Relaxed point defects in Ca3SbAs (Pmmn)

Each is one defect in a periodic cell, named by the atoms that it adds and removes. Nearby atoms may have rearranged, and its site needn't be the most stable one. Unless it was free, the lattice is the bulk crystal's, which may come from another functional.

One Sb vacancy (As10Ca30Sb9, charge +3), relaxed in r2SCAN+rVV10:
49
Lattice="9.0497 -7.1941 0 0 7.1941 -9.0971 4.5248 7.1941 9.0971" pbc="T T T"
Sb 1.172 5.358 -7.764
Ca 3.441 7.102 -6.056
Ca 7.876 -0.099 -6.026
Ca 3.432 3.674 -6.028
Ca 7.767 3.599 -5.918
As 10.176 1.929 -5.652
As 5.616 1.761 -5.481
As 7.916 -1.807 -3.634
As 3.395 5.415 -3.613
As 7.917 5.39 -3.567
Ca 10.18 0.134 -3.207
Ca 5.613 0.086 -3.053
Ca 1.142 3.498 -3.136
Ca 10.163 3.515 -3.076
Ca 5.657 3.494 -3.013
Ca 5.627 7.293 -3.046
Sb 7.955 1.623 -1.372
Sb 7.932 8.976 -1.368
Sb 3.36 1.964 -1.303
Sb 3.333 8.908 -1.344
Ca 7.912 -1.794 -0.765
Ca 3.379 5.413 -0.739
Ca 12.429 5.39 -0.655
Ca 3.491 -2.017 -0.635
Ca 7.873 5.595 -0.643
Ca 1.129 1.337 0.608
Ca 5.685 1.797 0.644
Ca 10.141 2.262 0.606
Ca 5.649 8.993 0.642
Ca 10.205 8.957 0.65
Sb 5.798 -1.789 1.379
Sb 5.544 5.398 1.355
Sb 10.154 5.425 1.368
Ca 12.482 3.679 3.042
Ca 7.871 3.702 3.102
Ca 7.9 7.104 3.091
Ca 7.805 -0.026 3.175
Ca 3.516 3.622 3.157
Ca 3.549 7.19 3.185
As 10.183 1.67 3.455
As 5.659 1.804 3.631
As 5.707 9.008 3.586
As 3.402 5.397 5.517
As 7.93 5.376 5.543
Ca 10.198 3.458 5.929
Ca 10.204 0.084 6.023
Ca 5.658 3.5 6.1
Ca 5.72 7.289 6.084
Sb 12.477 1.893 7.728

One Sb vacancy (As10Ca30Sb9, charge +1), relaxed in r2SCAN+rVV10:
49
Lattice="9.0497 -7.1941 0 0 7.1941 -9.0971 4.5248 7.1941 9.0971" pbc="T T T"
Sb 1.152 5.391 -7.743
Ca 7.896 -0.106 -6.007
Ca 7.841 3.629 -5.986
Ca 3.42 3.688 -6.029
Ca 3.429 7.089 -6.022
As 10.177 1.844 -5.582
As 5.639 1.777 -5.5
As 7.921 -1.805 -3.578
As 3.406 5.401 -3.579
As 7.913 5.395 -3.607
Ca 10.183 0.1 -3.066
Ca 10.18 3.518 -3.097
Ca 5.671 0.074 -3.044
Ca 1.149 3.502 -3.039
Ca 5.622 3.502 -3.026
Ca 5.629 7.279 -3.028
Sb 7.925 1.813 -1.384
Sb 3.38 9.013 -1.367
Sb 7.925 8.973 -1.373
Sb 3.392 1.77 -1.35
Ca 3.442 -1.831 -0.653
Ca 7.896 5.424 -0.656
Ca 12.437 5.394 -0.68
Ca 8.135 -1.798 -0.625
Ca 3.178 5.417 -0.618
Ca 1.12 1.492 0.615
Ca 5.672 1.781 0.634
Ca 10.174 2.113 0.613
Ca 5.657 9.012 0.636
Ca 10.192 8.967 0.638
Sb 5.768 -1.794 1.318
Sb 5.56 5.399 1.322
Sb 10.17 5.4 1.362
Ca 7.863 -0.046 3.106
Ca 3.444 3.636 3.074
Ca 7.892 3.699 3.077
Ca 12.469 3.695 3.086
Ca 7.909 7.107 3.065
Ca 3.463 7.163 3.088
As 10.183 1.747 3.519
As 5.655 1.799 3.603
As 5.679 9.008 3.585
As 3.395 5.393 5.464
As 7.925 5.381 5.506
Ca 10.181 0.08 6.018
Ca 10.203 3.492 6.021
Ca 5.684 7.276 6.028
Ca 5.676 3.503 6.06
Sb 12.448 1.772 7.71

One Sb vacancy (As10Ca30Sb9, charge +2, atomic moments summing to 0.2 μB), loosely relaxed in r2SCAN+rVV10:
49
Lattice="9.0497 -7.1941 0 0 7.1941 -9.0971 4.5248 7.1941 9.0971" pbc="T T T"
Sb 1.164 5.368 -7.757
Ca 7.887 -0.1 -6.01
Ca 3.43 3.68 -6.018
Ca 3.436 7.092 -6.048
Ca 7.791 3.608 -5.943
As 10.176 1.89 -5.623
As 5.625 1.766 -5.483
As 7.918 -1.805 -3.608
As 3.403 5.41 -3.599
As 7.917 5.396 -3.586
Ca 10.19 0.117 -3.133
Ca 1.142 3.503 -3.073
Ca 10.168 3.516 -3.087
Ca 5.634 0.079 -3.037
Ca 5.642 3.502 -3.007
Ca 5.618 7.286 -3.033
Sb 7.938 1.719 -1.388
Sb 3.36 8.978 -1.36
Sb 7.929 8.98 -1.365
Sb 3.379 1.866 -1.326
Ca 8.061 -1.776 -0.699
Ca 3.238 5.39 -0.682
Ca 12.434 5.392 -0.672
Ca 7.88 5.542 -0.65
Ca 3.471 -1.959 -0.642
Ca 1.123 1.387 0.604
Ca 5.677 1.789 0.635
Ca 10.157 2.209 0.601
Ca 5.648 9.004 0.642
Ca 10.205 8.959 0.647
Sb 5.798 -1.795 1.342
Sb 5.54 5.402 1.328
Sb 10.16 5.416 1.365
Ca 7.822 -0.031 3.149
Ca 3.487 3.624 3.112
Ca 7.876 3.703 3.089
Ca 12.48 3.688 3.061
Ca 7.902 7.105 3.086
Ca 3.519 7.186 3.138
As 10.181 1.707 3.479
As 5.654 1.8 3.617
As 5.697 9.012 3.593
As 3.396 5.396 5.481
As 7.929 5.373 5.528
Ca 10.195 0.085 6.014
Ca 10.213 3.475 5.972
Ca 5.66 3.502 6.075
Ca 5.71 7.28 6.063
Sb 12.459 1.809 7.711

One Ca vacancy (As10Ca29Sb10, charge -2), relaxed in r2SCAN+rVV10:
49
Lattice="9.0497 -7.1941 0 0 7.1941 -9.0971 4.5248 7.1941 9.0971" pbc="T T T"
Sb 1.148 5.376 -7.68
Ca 7.919 3.738 -6.174
Ca 3.518 3.73 -6.03
Ca 8.087 -0.063 -5.792
As 10.167 1.937 -5.727
Ca 3.218 7.156 -5.749
As 5.707 1.783 -5.523
As 3.53 5.326 -3.55
As 7.964 5.305 -3.619
As 7.818 -1.869 -3.542
Ca 5.609 0.031 -3.12
Ca 10.172 3.151 -3.118
Ca 5.748 7.232 -3.056
Ca 5.658 3.452 -3.006
Ca 1.153 3.619 -3.023
Sb 3.357 1.647 -1.447
Sb 7.95 8.95 -1.345
Sb 3.463 9.11 -1.286
Sb 7.832 1.92 -1.203
Ca 3.379 -1.741 -0.656
Ca 8.028 -1.307 -0.736
Ca 7.942 5.245 -0.661
Ca 12.445 5.294 -0.664
Ca 3.294 5.902 -0.735
Ca 1.115 1.529 0.552
Ca 10.248 8.704 0.64
Ca 5.51 1.602 0.686
Ca 10.2 1.805 0.675
Ca 5.718 9.073 0.695
Sb 5.694 -1.713 1.291
Sb 5.613 5.493 1.297
Sb 10.185 -1.618 1.356
Sb 10.196 5.417 1.395
Ca 3.358 3.762 2.938
Ca 7.864 3.677 3.001
Ca 7.907 -0.061 3.073
Ca 12.4 3.711 3.117
Ca 7.892 7.109 3.062
Ca 3.409 7.159 3.076
As 5.6 1.798 3.605
As 10.148 1.812 3.617
As 5.682 9.048 3.617
As 3.375 5.311 5.464
As 7.886 5.342 5.473
Ca 10.185 -0.02 6.004
Ca 5.653 3.474 6.013
Ca 5.619 7.255 5.982
Ca 10.176 3.448 6.119
Sb 12.438 1.638 7.663

One interstitial As atom (As11Ca30Sb10, charge +1), relaxed in r2SCAN+rVV10:
51
Lattice="9.0497 -7.1941 0 0 7.1941 -9.0971 4.5248 7.1941 9.0971" pbc="T T T"
Ca 3.232 7.044 -6.089
Ca 8.013 -0.06 -5.947
Ca 7.957 3.706 -5.872
Ca 3.745 3.636 -5.775
As 5.784 1.729 -5.388
As 10.19 1.855 -5.425
As 7.825 -1.724 -3.557
As 3.435 5.331 -3.454
As 7.979 5.419 -3.504
Ca 0.966 3.651 -3.215
Ca 5.626 7.254 -3.139
Ca 5.561 0.068 -2.981
Ca 10.149 0.135 -3.014
Ca 5.891 3.495 -2.91
Ca 10.253 3.566 -2.87
Sb 3.274 2.284 -1.573
Sb 3.385 8.93 -1.405
Sb 7.952 8.895 -1.402
Sb 7.827 1.702 -1.146
Ca 7.926 -1.765 -0.613
Ca 3.411 5.553 -0.565
Ca 7.901 5.617 -0.59
Ca 12.788 5.702 -0.5
As 2.492 0.132 0.005
Ca 5.652 8.766 0.549
Ca 5.347 1.25 0.615
Ca 10.211 1.586 0.672
Ca 1.069 2.436 0.699
Ca 10.26 8.97 0.694
Sb 10.278 5.573 1.251
Sb 5.726 -1.963 1.442
Sb 10.207 -1.672 1.481
Sb 5.668 5.614 1.497
Sb 5.745 11.866 1.852
Ca 7.827 3.655 2.911
Ca 7.871 -0.085 3.101
Ca 12.071 3.77 3.069
Ca 8.019 7.117 3.1
Ca 3.436 3.743 3.156
Ca 3.418 7.206 3.198
As 5.621 9.396 3.325
As 5.578 1.756 3.512
As 10.099 1.794 3.612
As 7.913 5.365 5.5
As 3.514 5.468 5.634
Ca 5.661 3.464 5.964
Ca 10.157 3.5 6.025
Ca 10.254 0.089 6.092
Ca 5.83 7.329 6.268
Sb 12.464 1.89 7.703
Ca 7.957 4.761 8.553

One interstitial As atom (As11Ca30Sb10, charge +3), relaxed in r2SCAN+rVV10:
51
Lattice="9.0497 -7.1941 0 0 7.1941 -9.0971 4.5248 7.1941 9.0971" pbc="T T T"
Sb 1.353 5.708 -7.839
Ca 7.948 0.017 -6.002
Ca 3.37 3.706 -5.985
Ca 8.034 3.704 -5.965
Ca 3.394 7.233 -5.776
As 5.683 1.91 -5.582
As 10.183 1.844 -5.406
As 7.844 -1.713 -3.612
As 7.979 5.432 -3.599
As 3.377 5.195 -3.41
Ca 5.884 3.532 -3.131
Ca 0.879 3.553 -3.142
Ca 5.697 7.251 -3.05
Ca 5.574 0.136 -3.012
Ca 10.119 0.108 -2.986
Ca 10.223 3.529 -2.953
Sb 3.388 2.294 -1.676
Sb 7.924 8.824 -1.377
Sb 3.408 8.938 -1.359
Sb 7.849 1.753 -1.261
Ca 7.872 -1.659 -0.65
Ca 12.486 5.607 -0.658
Ca 7.94 5.431 -0.632
Ca 3.379 5.596 -0.565
As 3.431 0.143 0.379
Ca 5.664 8.662 0.645
Ca 10.182 8.695 0.647
Ca 10.186 1.802 0.666
Ca 1.204 2.175 0.685
Ca 5.555 2.229 0.706
Sb 5.446 -1.599 1.298
Sb 10.128 -1.765 1.408
Sb 5.677 5.432 1.444
Sb 10.244 5.422 1.366
Ca 7.89 -0.004 3.056
Ca 7.948 3.718 3.119
Ca 12.336 3.7 3.055
Ca 3.383 7.142 3.137
Ca 7.931 7.146 3.141
Ca 3.37 3.745 3.196
As 5.609 9.087 3.52
As 5.673 1.84 3.634
As 10.179 1.819 3.593
As 3.428 5.448 5.568
As 7.924 5.406 5.559
Ca 10.207 0.093 6.005
Ca 5.587 3.49 6.022
Ca 10.24 3.493 6.004
Ca 5.727 7.328 6.083
Sb 12.472 1.808 7.798
Ca 7.917 4.627 8.332

One interstitial As atom (As11Ca30Sb10, charge -1), relaxed in r2SCAN+rVV10:
51
Lattice="9.0497 -7.1941 0 0 7.1941 -9.0971 4.5248 7.1941 9.0971" pbc="T T T"
Ca 3.4 7.036 -6.296
Ca 7.937 -0.145 -6.005
Ca 7.993 3.604 -6.005
Ca 3.38 3.55 -5.826
As 10.209 1.766 -5.511
As 5.686 1.668 -5.411
As 3.385 5.437 -3.59
As 8.002 5.437 -3.574
As 7.781 -1.72 -3.51
Ca 5.863 3.593 -3.195
Ca 10.176 0.101 -3.108
Ca 0.885 3.612 -3.146
Ca 5.625 7.292 -3.139
Ca 10.189 3.503 -2.972
Ca 5.425 0.16 -2.786
Sb 3.385 2.624 -1.75
Sb 7.884 1.783 -1.29
Sb 3.383 8.945 -1.345
Sb 7.893 8.872 -1.306
Ca 7.873 -1.669 -0.561
Ca 7.887 5.511 -0.601
Ca 3.396 5.643 -0.631
Ca 12.481 5.418 -0.54
As 3.425 0.483 -0.214
Ca 1.246 2.172 0.608
Ca 5.545 2.234 0.604
Ca 10.179 1.776 0.702
Ca 5.615 8.97 0.764
Ca 10.188 8.968 0.755
Sb 10.198 -1.753 1.432
Sb 10.156 5.348 1.4
Sb 5.702 -2.164 1.495
Sb 5.637 5.428 1.46
Sb 5.597 12.23 1.522
Ca 7.849 -0.13 3.034
Ca 12.345 3.626 3.137
Ca 7.923 3.654 3.118
Ca 3.378 3.678 3.207
Ca 7.909 7.041 3.199
Ca 3.411 7.071 3.222
As 5.645 1.786 3.556
As 10.143 1.755 3.656
As 5.609 8.888 3.723
As 7.902 5.317 5.609
As 3.428 5.385 5.638
Ca 10.223 0.082 6.094
Ca 5.628 3.477 6.053
Ca 10.19 3.493 6.114
Ca 5.856 7.341 6.335
Sb 12.47 1.745 7.824
Ca 7.897 4.879 8.596

One interstitial As atom (As11Ca30Sb10, charge +2, atomic moments summing to 0.4 μB), relaxed in r2SCAN+rVV10:
51
Lattice="9.0497 -7.1941 0 0 7.1941 -9.0971 4.5248 7.1941 9.0971" pbc="T T T"
Sb 1.281 5.567 -7.777
Ca 7.939 0.004 -5.994
Ca 3.381 3.722 -5.973
Ca 7.975 3.719 -5.993
Ca 3.392 7.227 -5.874
As 5.666 1.875 -5.539
As 10.171 1.865 -5.433
As 7.866 -1.714 -3.596
As 7.957 5.435 -3.599
As 3.375 5.352 -3.499
Ca 0.965 3.583 -3.13
Ca 5.796 3.563 -3.126
Ca 5.662 7.275 -3.084
Ca 5.569 0.126 -2.971
Ca 10.15 0.135 -3.016
Ca 10.195 3.543 -2.975
Sb 3.375 2.208 -1.586
Sb 7.92 8.815 -1.377
Sb 7.855 1.794 -1.28
Sb 3.406 8.992 -1.347
Ca 7.901 -1.668 -0.64
Ca 7.929 5.428 -0.639
Ca 12.469 5.542 -0.636
Ca 3.384 5.573 -0.608
As 3.407 0.096 0.266
Ca 10.187 1.8 0.664
Ca 1.189 2.165 0.704
Ca 5.567 2.195 0.704
Ca 5.656 8.71 0.656
Ca 10.188 8.743 0.661
Sb 5.54 -1.714 1.347
Sb 10.158 -1.745 1.406
Sb 5.668 5.439 1.429
Sb 10.213 5.442 1.38
Ca 12.375 3.716 3.04
Ca 7.893 -0.014 3.058
Ca 7.95 3.724 3.11
Ca 3.399 7.154 3.137
Ca 3.374 3.759 3.183
Ca 7.926 7.137 3.164
As 10.188 1.826 3.593
As 5.671 1.853 3.612
As 5.628 9.072 3.555
As 7.928 5.385 5.57
As 3.425 5.451 5.568
Ca 10.206 0.096 6.012
Ca 5.599 3.499 6.016
Ca 10.262 3.5 6.002
Ca 5.738 7.321 6.125
Sb 12.479 1.811 7.796
Ca 7.935 4.626 8.375

One interstitial Sb atom (As10Ca30Sb11, charge +1), relaxed in r2SCAN+rVV10:
51
Lattice="9.0497 -7.1941 0 0 7.1941 -9.0971 4.5248 7.1941 9.0971" pbc="T T T"
Sb 9.061 0.045 -9.026
Ca 3.82 3.687 -6.212
Ca 8.107 -0.177 -5.991
Ca 7.922 3.72 -6.036
Ca 3.406 7.187 -5.964
As 5.822 1.723 -5.542
As 10.244 1.861 -5.507
As 7.947 5.393 -3.566
As 3.554 5.473 -3.631
As 7.889 -1.856 -3.374
Ca 1.383 3.686 -3.256
Ca 10.228 0.135 -3.071
Ca 5.74 3.519 -3.095
Ca 10.145 3.515 -3.094
Ca 5.661 0.121 -2.978
Ca 5.756 7.306 -3.037
Sb 8.102 -4.804 -1.578
Sb 3.467 2.012 -1.409
Sb 3.374 8.848 -1.368
Sb 7.959 1.835 -1.331
Sb 8.041 8.79 -1.142
Ca 7.988 -1.492 -0.551
Ca 7.923 5.349 -0.581
Ca 3.458 5.482 -0.645
Ca 3.043 -1.195 -0.466
Ca 12.342 4.647 -0.513
Ca 10.545 8.407 0.607
Ca 5.638 8.686 0.627
Ca 5.67 1.892 0.706
Ca 1.32 2.604 0.679
Ca 10.16 1.783 0.775
Sb 5.585 -1.499 1.24
Sb 10.234 -1.58 1.484
Sb 10.14 5.255 1.512
Sb 5.649 5.473 1.492
Sb 5.545 11.833 1.842
Ca 7.985 7.161 3.093
Ca 7.849 -0.046 3.155
Ca 7.875 3.746 3.218
Ca 3.485 3.767 3.238
Ca 3.353 7.158 3.189
Ca 12.121 3.627 3.416
As 5.721 9.274 3.408
As 5.669 1.876 3.691
As 10.043 1.781 3.782
As 3.398 5.423 5.641
As 7.82 5.539 5.662
Ca 10.216 0.077 6.119
Ca 5.55 7.43 6.13
Ca 5.716 3.537 6.167
Ca 9.891 3.601 6.372

One interstitial Sb atom (As10Ca30Sb11, charge +3), relaxed in r2SCAN+rVV10:
51
Lattice="9.0497 -7.1941 0 0 7.1941 -9.0971 4.5248 7.1941 9.0971" pbc="T T T"
Sb 1.128 5.353 -7.664
Ca 7.901 -0.13 -6.031
Ca 7.942 3.629 -5.992
Ca 3.433 3.696 -5.918
Ca 3.382 7.093 -5.883
As 10.127 1.739 -5.486
As 5.717 1.834 -5.437
As 7.892 5.419 -3.574
As 8.008 -1.892 -3.545
As 3.398 5.46 -3.494
Ca 6.01 0.092 -3.068
Ca 10.056 0.133 -3.055
Ca 10.069 3.538 -3.076
Ca 5.748 7.361 -3.101
Ca 1.301 3.474 -2.937
Ca 5.579 3.535 -2.934
Sb 3.401 1.077 -1.779
Sb 7.917 9.045 -1.356
Sb 3.365 9.307 -1.386
Sb 7.864 1.926 -1.222
Ca 3.382 6.371 -0.764
Ca 7.906 -2.105 -0.633
Ca 7.88 5.433 -0.65
Ca 12.391 5.411 -0.618
Ca 3.437 -2.057 -0.535
Sb 3.441 3.52 0.19
Ca 1.195 1.314 0.662
Ca 5.587 1.259 0.678
Ca 10.174 2.224 0.67
Ca 10.172 8.958 0.71
Ca 5.655 9.296 0.651
Sb 10.338 -1.951 1.235
Sb 5.458 5.379 1.326
Sb 10.106 5.457 1.436
Sb 5.717 -1.848 1.464
Ca 7.834 3.709 3.016
Ca 7.902 -0.069 3.118
Ca 3.297 7.096 3.05
Ca 12.484 3.653 3.165
Ca 3.354 3.556 3.281
Ca 8.044 7.223 3.257
As 5.654 8.918 3.524
As 5.695 1.821 3.608
As 10.129 1.804 3.561
As 3.277 5.404 5.522
As 7.947 5.631 5.71
Ca 5.353 7.279 5.924
Ca 10.183 3.509 6.026
Ca 5.668 3.599 6.045
Ca 10.139 0.119 6.055
Sb 12.469 1.826 7.808

One interstitial Sb atom (As10Ca30Sb11, charge -1), relaxed in r2SCAN+rVV10:
51
Lattice="9.0497 -7.1941 0 0 7.1941 -9.0971 4.5248 7.1941 9.0971" pbc="T T T"
Sb 1.052 5.196 -7.598
Ca 8.091 3.608 -6.174
Ca 3.544 7.024 -6.086
Ca 7.887 -0.117 -5.951
Ca 3.266 3.564 -5.769
As 10.236 1.735 -5.564
As 5.647 1.708 -5.441
As 7.983 5.435 -3.637
As 3.354 5.504 -3.566
As 7.796 -1.713 -3.423
Ca 5.744 3.644 -3.233
Ca 10.2 3.517 -3.107
Ca 5.648 7.324 -3.102
Ca 10.159 0.132 -3.05
Ca 5.449 0.184 -2.936
Ca 0.885 3.603 -2.833
Sb 3.386 2.388 -1.542
Sb 7.94 2.015 -1.386
Sb 7.88 8.806 -1.318
Sb 3.385 9.019 -1.347
Ca 7.93 5.458 -0.657
Ca 3.371 5.588 -0.656
Ca 12.416 5.336 -0.6
Ca 7.568 -1.162 -0.491
Sb 4.435 0.042 0.022
Ca 1.404 1.204 0.596
Ca 5.726 2.576 0.633
Ca 10.163 1.867 0.7
Ca 10.151 8.839 0.751
Ca 5.59 8.948 0.762
Sb 10.079 -1.552 1.275
Sb 10.141 5.375 1.44
Sb 5.637 5.595 1.423
Sb 5.607 -2.348 1.612
Ca 3.293 3.702 3.006
Ca 7.838 -0.073 3.075
Ca 3.315 7.131 3.139
Ca 7.968 3.709 3.206
Ca 12.373 3.693 3.215
Ca 7.884 7.076 3.193
As 5.672 1.869 3.56
As 10.148 1.827 3.698
As 5.543 8.965 3.737
As 3.379 5.378 5.503
As 7.856 5.334 5.631
Ca 5.562 3.498 5.982
Ca 10.211 0.073 6.065
Ca 5.698 7.285 6.129
Ca 10.222 3.497 6.203
Sb 12.49 1.56 7.914
Ca 7.794 4.635 8.573

One interstitial Sb atom (As10Ca30Sb11, charge +2, atomic moments summing to 0.5 μB), relaxed in r2SCAN+rVV10:
51
Lattice="9.0497 -7.1941 0 0 7.1941 -9.0971 4.5248 7.1941 9.0971" pbc="T T T"
Sb 1.148 5.359 -7.668
Ca 7.895 -0.127 -6.003
Ca 7.92 3.629 -5.989
Ca 3.424 3.703 -5.904
Ca 3.364 7.097 -5.885
As 10.13 1.759 -5.467
As 5.692 1.822 -5.436
As 7.89 5.409 -3.576
As 7.973 -1.875 -3.537
As 3.396 5.471 -3.481
Ca 5.868 0.052 -3.068
Ca 10.085 3.542 -3.06
Ca 5.747 7.347 -3.121
Ca 10.051 0.127 -3.027
Ca 1.274 3.485 -2.924
Ca 5.568 3.529 -2.915
Sb 3.34 1.229 -1.665
Sb 7.917 9.019 -1.354
Sb 3.377 9.289 -1.373
Sb 7.845 1.898 -1.243
Ca 3.447 6.347 -0.715
Ca 7.895 -2.115 -0.634
Ca 3.42 -2.009 -0.606
Ca 12.423 5.403 -0.626
Ca 7.881 5.493 -0.624
Sb 3.468 3.51 0.152
Ca 1.162 1.35 0.686
Ca 5.581 1.259 0.678
Ca 10.163 2.212 0.658
Ca 10.175 8.946 0.704
Ca 5.67 9.212 0.679
Sb 10.328 -1.948 1.227
Sb 5.69 -1.858 1.443
Sb 10.151 5.437 1.414
Sb 5.592 5.643 1.449
Ca 7.835 3.727 3.024
Ca 7.912 -0.081 3.096
Ca 3.304 7.119 3.075
Ca 3.383 3.591 3.233
Ca 12.482 3.666 3.152
Ca 8.004 7.183 3.211
As 10.134 1.786 3.544
As 5.686 1.802 3.581
As 5.656 8.971 3.58
As 3.302 5.4 5.521
As 7.944 5.454 5.578
Ca 5.457 7.231 5.919
Ca 10.162 3.48 5.995
Ca 5.68 3.555 6.015
Ca 10.15 0.103 6.055
Sb 12.462 1.796 7.786

One interstitial Ca atom (As10Ca31Sb10, charge +2), relaxed in r2SCAN+rVV10:
51
Lattice="9.0497 -7.1941 0 0 7.1941 -9.0971 4.5248 7.1941 9.0971" pbc="T T T"
Sb 1.136 5.437 -7.867
Ca 3.399 7.049 -6.344
Ca 7.877 -0.07 -6.083
Ca 3.423 3.756 -6.077
Ca 7.904 3.775 -6.137
As 5.682 1.898 -5.555
As 10.156 1.86 -5.58
Ca 3.381 9.168 -3.998
As 7.875 -1.772 -3.658
As 7.906 5.497 -3.684
As 3.384 5.724 -3.689
Ca 5.693 0.206 -3.081
Ca 1.175 3.603 -3.134
Ca 5.608 3.648 -3.123
Ca 9.934 3.651 -3.073
Ca 9.913 0.098 -2.988
Ca 5.866 7.335 -3.017
Sb 3.38 1.934 -1.394
Sb 7.859 1.993 -1.427
Sb 7.981 9.084 -1.419
Sb 3.39 9.085 -1.131
Ca 12.424 5.302 -0.757
Ca 3.393 5.65 -0.753
Ca 7.865 -2.05 -0.731
Ca 3.47 -1.775 -0.723
Ca 7.93 5.445 -0.694
Ca 1.076 1.63 0.534
Ca 5.66 1.843 0.578
Ca 10.065 1.788 0.638
Ca 10.22 8.93 0.59
Ca 5.775 9.036 0.652
Sb 10.126 -1.597 1.21
Sb 5.69 -1.717 1.31
Sb 10.194 5.499 1.295
Sb 5.672 5.558 1.273
Ca 3.326 3.903 2.604
Ca 7.908 -0.014 2.99
Ca 12.437 3.727 2.953
Ca 7.944 3.815 2.956
Ca 3.402 7.217 3.004
Ca 7.961 7.206 3.039
As 5.654 1.907 3.536
As 10.149 1.865 3.53
As 5.681 9.078 3.562
As 3.395 5.23 5.365
As 7.997 5.529 5.44
Ca 10.21 0.129 5.95
Ca 10.167 3.552 5.928
Ca 5.931 3.678 6.028
Ca 5.659 7.337 5.969
Sb 12.438 1.826 7.594

One interstitial Ca atom (As10Ca31Sb10, charge +1, atomic moments summing to 0.2 μB), relaxed in r2SCAN+rVV10:
51
Lattice="9.0497 -7.1941 0 0 7.1941 -9.0971 4.5248 7.1941 9.0971" pbc="T T T"
Sb 1.136 5.445 -7.873
Ca 3.394 7.067 -6.34
Ca 7.876 -0.04 -6.095
Ca 3.424 3.748 -6.09
Ca 7.896 3.753 -6.142
As 5.667 1.899 -5.54
As 10.148 1.861 -5.544
Ca 3.377 9.164 -3.968
As 7.874 -1.773 -3.667
As 7.906 5.501 -3.695
As 3.381 5.722 -3.685
Ca 5.695 0.209 -3.095
Ca 1.176 3.6 -3.142
Ca 5.606 3.643 -3.137
Ca 9.925 3.645 -3.088
Ca 9.901 0.105 -2.997
Ca 5.874 7.341 -3.024
Sb 7.848 1.992 -1.469
Sb 3.387 1.927 -1.388
Sb 7.992 9.082 -1.422
Sb 3.379 9.081 -1.093
Ca 12.422 5.302 -0.756
Ca 7.87 -2.067 -0.733
Ca 3.468 -1.748 -0.725
Ca 7.932 5.422 -0.698
Ca 3.389 5.649 -0.747
Ca 1.063 1.68 0.549
Ca 5.695 1.839 0.588
Ca 10.008 1.798 0.647
Ca 10.238 8.938 0.594
Ca 5.795 9.037 0.659
Sb 10.128 -1.621 1.214
Sb 5.689 -1.711 1.306
Sb 10.194 5.493 1.293
Sb 5.675 5.562 1.271
Ca 3.345 3.882 2.616
Ca 12.439 3.722 2.947
Ca 7.942 3.779 2.948
Ca 7.91 0.014 2.976
Ca 3.4 7.219 2.992
Ca 7.963 7.213 3.031
As 10.175 1.859 3.543
As 5.66 1.906 3.583
As 5.676 9.076 3.568
As 3.395 5.227 5.367
As 7.997 5.527 5.434
Ca 10.211 0.131 5.946
Ca 10.167 3.547 5.92
Ca 5.938 3.671 6.033
Ca 5.656 7.338 5.965
Sb 12.439 1.828 7.575

As in place of one Ca atom (As11Ca29Sb10, charge +1), loosely relaxed in r2SCAN+rVV10:
50
Lattice="9.0497 -7.1941 0 0 7.1941 -9.0971 4.5248 7.1941 9.0971" pbc="T T T"
Ca 8.029 -0.1 -6.228
Ca 3.291 7.106 -6.235
Ca 7.893 3.619 -6.071
Ca 3.405 3.648 -5.983
As 5.657 1.745 -5.492
As 10.172 1.812 -5.533
As 7.932 -1.815 -3.645
As 3.385 5.415 -3.635
As 7.887 5.365 -3.62
Ca 5.717 0.035 -3.117
Ca 10.179 0.086 -3.136
Ca 1.141 3.531 -3.089
Ca 5.643 3.515 -3.065
Ca 10.138 3.489 -3.079
Ca 5.61 7.272 -3.141
Sb 7.891 1.727 -1.374
Sb 7.953 8.929 -1.411
Sb 3.387 8.952 -1.37
Sb 3.233 1.953 -1.185
Sb 8.118 -5.263 -1.061
Ca 7.911 -1.744 -0.683
Ca 3.409 5.477 -0.685
Ca 7.901 5.487 -0.661
Ca 3.406 -2.063 -0.636
Ca 12.444 5.163 -0.633
Ca 10.161 1.993 0.625
As 1.184 2.658 0.59
Ca 5.671 1.935 0.652
Ca 5.672 9.002 0.675
Ca 10.134 9.015 0.688
Sb 5.655 -1.846 1.345
Sb 5.671 12.309 1.339
Sb 10.187 -1.78 1.379
Sb 5.654 5.357 1.368
Sb 10.168 5.353 1.362
Ca 7.83 -0.117 3.031
Ca 3.377 3.649 3.079
Ca 12.46 3.63 3.076
Ca 7.914 3.668 3.106
Ca 3.474 7.074 3.098
Ca 7.898 7.065 3.109
As 10.184 1.712 3.56
As 5.626 1.787 3.562
As 5.666 8.922 3.667
As 3.388 5.408 5.555
As 7.937 5.389 5.561
Ca 10.127 0.01 5.969
Ca 5.649 3.49 6.013
Ca 10.224 3.492 6.023
Ca 5.667 7.283 6.182

As in place of one Ca atom (As11Ca29Sb10, charge -1), relaxed in r2SCAN+rVV10:
50
Lattice="9.0497 -7.1941 0 0 7.1941 -9.0971 4.5248 7.1941 9.0971" pbc="T T T"
Sb 1.14 5.449 -7.703
Ca 3.467 3.754 -6.153
Ca 7.867 3.826 -6.172
As 10.143 2.116 -5.882
Ca 8.155 0.056 -5.777
Ca 3.075 7.28 -5.693
As 5.693 1.842 -5.488
As 7.99 -1.838 -3.598
As 3.376 5.339 -3.6
As 7.873 5.349 -3.597
Ca 10.16 3.141 -3.192
Ca 5.651 0.074 -3.068
As 10.214 -0.598 -2.996
Ca 1.149 3.417 -2.989
Ca 5.617 3.479 -2.959
Ca 5.706 7.286 -3.007
Sb 3.369 1.665 -1.463
Sb 7.829 1.891 -1.268
Sb 7.965 9.009 -1.344
Sb 3.453 9.078 -1.348
Ca 3.376 -1.796 -0.68
Ca 8.175 -1.364 -0.689
Ca 7.967 5.271 -0.664
Ca 12.433 5.317 -0.685
Ca 3.158 5.835 -0.676
Ca 1.106 1.468 0.492
Ca 10.283 8.765 0.645
Ca 5.514 1.508 0.673
Ca 10.194 1.815 0.662
Ca 5.703 8.922 0.656
Sb 5.717 -1.732 1.207
Sb 5.615 5.551 1.24
Sb 10.216 5.461 1.404
Sb 10.179 -1.491 1.534
Ca 3.397 3.825 2.885
Ca 7.867 3.714 2.988
Ca 12.467 3.746 3.015
Ca 7.887 0.005 3.12
Ca 7.943 7.143 3.062
Ca 3.406 7.215 3.127
As 5.572 1.807 3.591
As 10.171 1.908 3.631
As 5.702 9.06 3.577
As 3.381 5.315 5.464
As 7.963 5.354 5.459
Ca 5.652 7.204 5.938
Ca 10.164 -0.006 5.966
Ca 5.662 3.488 5.984
Ca 10.223 3.466 6.157
Sb 12.44 1.63 7.602
